Relaxed surfaces of ScPt2Hf (Fm-3m)

Miller indices refer to the conventional cell with roughly a = 6.6 Å. A slab's termination, or an adsorbate's site, needn't be the most stable one. Unless it was free, the lattice is the bulk crystal's, which may come from another functional.

A (110) slab (7 Hf, 14 Pt and 7 Sc atoms), relaxed in r2SCAN with the first 12 atoms held:
28
Lattice="4.6694 0 0 0 6.6035 0 0 0 29.0081" pbc="T T F"
Sc 0 0 12.169
Pt 2.335 1.651 12.169
Hf 0 3.302 12.169
Pt 2.335 4.953 12.169
Hf 2.335 0 14.504
Pt 0 1.651 14.504
Sc 2.335 3.302 14.504
Pt 0 4.953 14.504
Sc 0 0 16.839
Pt 2.335 1.651 16.839
Hf 0 3.302 16.839
Pt 2.335 4.953 16.839
Sc 0 0 7.363
Hf 0 3.302 7.552
Pt 2.335 1.709 7.726
Pt 2.335 4.895 7.726
Pt 0 1.602 9.741
Pt 0 5.001 9.741
Hf 2.335 0 9.814
Sc 2.335 3.302 9.874
Sc 2.335 3.302 19.134
Hf 2.335 0 19.195
Pt 0 1.602 19.268
Pt 0 5.001 19.268
Pt 2.335 1.709 21.282
Pt 2.335 4.895 21.282
Hf 0 3.302 21.456
Sc 0 0 21.645

A (111) slab (8 Hf, 16 Pt and 8 Sc atoms), relaxed in r2SCAN with the first 14 atoms held:
32
Lattice="4.6694 0 0 0 8.0876 0 0 0 30.2501" pbc="T T F"
Pt 2.335 1.348 12.266
Pt 0 5.392 12.266
Hf 0 0 13.219
Hf 2.335 4.044 13.219
Pt 0 2.696 14.172
Pt 2.335 6.74 14.172
Sc 2.335 1.348 15.125
Sc 0 5.392 15.125
Pt 0 0 16.078
Pt 2.335 4.044 16.078
Hf 0 2.696 17.031
Hf 2.335 6.74 17.031
Pt 2.335 1.348 17.984
Pt 0 5.392 17.984
Sc 0 8.079 7.673
Pt 2.335 6.915 8.663
Pt 0 2.534 8.781
Hf 0 5.286 9.29
Hf 2.335 1.398 9.479
Pt 2.335 4.154 10.399
Pt 0 7.821 10.416
Sc 2.335 6.722 11.329
Sc 0 2.689 11.351
Sc 0 0.018 18.921
Sc 2.335 4.051 18.899
Pt 2.335 7.006 19.834
Pt 0 2.586 19.851
Hf 0 5.341 20.771
Hf 2.335 1.454 20.96
Pt 2.335 4.205 21.47
Pt 0 7.912 21.587
Sc 2.335 6.749 22.577

A (331) slab (14 Hf, 28 Pt and 14 Sc atoms), relaxed in r2SCAN with the first 22 atoms held:
56
Lattice="9.3387 0 0 2.3347 10.1767 0 0 0 25.6046" pbc="T T F"
Pt 2.335 5.892 10.909
Pt 7.004 5.892 10.909
Hf 4.669 4.285 11.287
Hf 9.339 4.285 11.287
Pt 2.335 2.678 11.666
Pt 7.004 2.678 11.666
Sc 4.669 1.071 12.045
Sc 9.339 1.071 12.045
Pt 4.669 9.641 12.424
Pt 9.339 9.641 12.424
Hf 2.335 8.034 12.802
Hf 7.004 8.034 12.802
Pt 4.669 6.427 13.181
Pt 9.339 6.427 13.181
Sc 2.335 4.821 13.56
Sc 7.004 4.821 13.56
Pt 4.669 3.214 13.939
Pt 9.339 3.214 13.939
Hf 2.335 1.607 14.317
Hf 7.004 1.607 14.317
Pt 0 0 14.696
Pt 4.669 0 14.696
Sc 2.34 10.138 7.649
Pt 4.541 8.499 8.182
Pt 9.476 8.502 8.181
Hf 7.005 7.062 8.282
Hf 2.342 6.952 8.386
Sc 2.299 3.733 8.91
Sc 7.034 3.758 8.918
Pt 4.73 5.467 8.864
Pt 9.286 5.451 8.871
Pt 9.349 2.033 9.483
Pt 4.662 2.207 9.648
Hf 2.45 0.539 9.722
Hf 6.893 0.541 9.723
Pt 7.018 8.959 10.148
Pt 2.328 9.267 10.222
Sc 4.659 7.518 10.582
Sc 9.355 7.516 10.579
Sc 4.68 8.55 15.023
Sc 9.323 8.553 15.026
Pt 7.011 6.802 15.383
Pt 2.321 7.11 15.457
Hf 4.554 5.353 15.883
Hf 9.45 5.351 15.882
Pt 2.342 3.685 15.957
Pt 6.993 3.859 16.121
Pt 2.274 0.424 16.741
Pt 7.056 0.441 16.734
Sc 9.309 2.134 16.686
Sc 4.705 2.159 16.695
Hf 6.997 9.117 17.219
Hf 2.334 9.007 17.322
Pt 4.797 7.569 17.422
Pt 9.202 7.566 17.424
Sc 6.998 5.931 17.955

A (211) slab (8 Hf, 16 Pt and 8 Sc atoms), relaxed in r2SCAN with the first 16 atoms held:
32
Lattice="4.6694 0 0 0 11.4376 0 0 0 24.4355" pbc="T T F"
Pt 0 0.953 10.196
Sc 0 3.813 10.196
Pt 0 6.672 10.196
Hf 0 9.531 10.196
Sc 2.335 0 11.544
Pt 2.335 2.859 11.544
Hf 2.335 5.719 11.544
Pt 2.335 8.578 11.544
Hf 0 1.906 12.892
Pt 0 4.766 12.892
Sc 0 7.625 12.892
Pt 0 10.484 12.892
Pt 2.335 0.953 14.24
Sc 2.335 3.813 14.24
Pt 2.335 6.672 14.24
Hf 2.335 9.531 14.24
Sc 0 11.404 7.547
Hf 0 5.703 7.624
Pt 0 8.55 7.748
Pt 0 2.908 7.784
Sc 2.335 7.789 8.705
Hf 2.335 2.045 8.795
Pt 2.335 5.051 8.841
Pt 2.335 10.764 8.965
Pt 0 8.299 15.471
Pt 0 2.574 15.595
Hf 0 5.58 15.64
Sc 0 11.273 15.73
Pt 2.335 4.717 16.652
Pt 2.335 10.512 16.688
Hf 2.335 1.922 16.811
Sc 2.335 7.658 16.889
